Relaxed surfaces of Cd2Ag2P3S9 (R32)

Miller indices refer to the conventional cell with roughly a = 11.1 Å, c = 22.2 Å. A slab's termination, or an adsorbate's site, needn't be the most stable one. Unless it was free, the lattice is the bulk crystal's, which may come from another functional.

A (0001) slab (8 Ag, 8 Cd, 12 P and 36 S atoms), relaxed in r2SCAN:
64
Lattice="11.0464 0 0 -5.5232 9.5665 0 0 0 25.0592" pbc="T T F"
S 5.384 0.759 7.2
S -0.04 3.94 7.233
S 7.697 4.283 7.2
S 3.489 4.525 7.2
S -2.091 7.631 7.233
S 2.131 7.562 7.233
S 1.971 1.052 7.347
S 9.15 1.181 7.347
S 5.449 7.334 7.347
Ag 5.523 3.189 7.615
Ag 0 6.378 7.557
P -1.803 3.14 7.867
P 3.705 6.435 7.867
P -1.902 9.558 7.867
Cd 0 0 9.003
Cd 7.289 -0.001 8.985
Cd 1.878 3.255 8.985
Cd -3.644 6.312 8.985
P 3.625 0.008 10.13
P 9.227 3.136 10.13
P 3.718 6.423 10.13
Ag 0 6.378 10.5
Ag 5.523 3.189 10.562
S -0.073 2.241 10.655
S 3.619 8.383 10.655
S -3.546 8.509 10.655
S 3.425 1.94 10.755
S 7.654 1.996 10.755
S -2.049 5.048 10.786
S 2.176 5.268 10.786
S 5.49 5.63 10.755
S -0.127 8.817 10.786
S 5.49 0.747 14.304
S 2.176 1.109 14.273
S 8.998 1.33 14.273
S 3.425 4.438 14.304
S 7.654 4.381 14.304
S 5.396 7.127 14.273
S -0.073 4.137 14.405
S 1.977 7.435 14.405
S -1.904 7.561 14.405
Ag 5.523 3.189 14.497
Ag 0 0 14.559
P -1.82 3.242 14.929
P 3.625 6.369 14.929
P -1.806 9.521 14.929
Cd 7.403 0.065 16.075
Cd 1.878 3.123 16.075
Cd 0 6.378 16.056
Cd 7.289 6.378 16.075
P -1.803 3.237 17.192
P 3.621 6.386 17.192
P -1.818 9.509 17.192
Ag 5.523 3.189 17.444
Ag 0 0 17.502
S -1.896 5.197 17.713
S 1.971 5.326 17.713
S -0.074 8.61 17.713
S -0.04 2.437 17.826
S 3.432 8.313 17.826
S -3.393 8.382 17.826
S 3.489 1.853 17.859
S 7.697 2.095 17.859
S 5.384 5.618 17.859
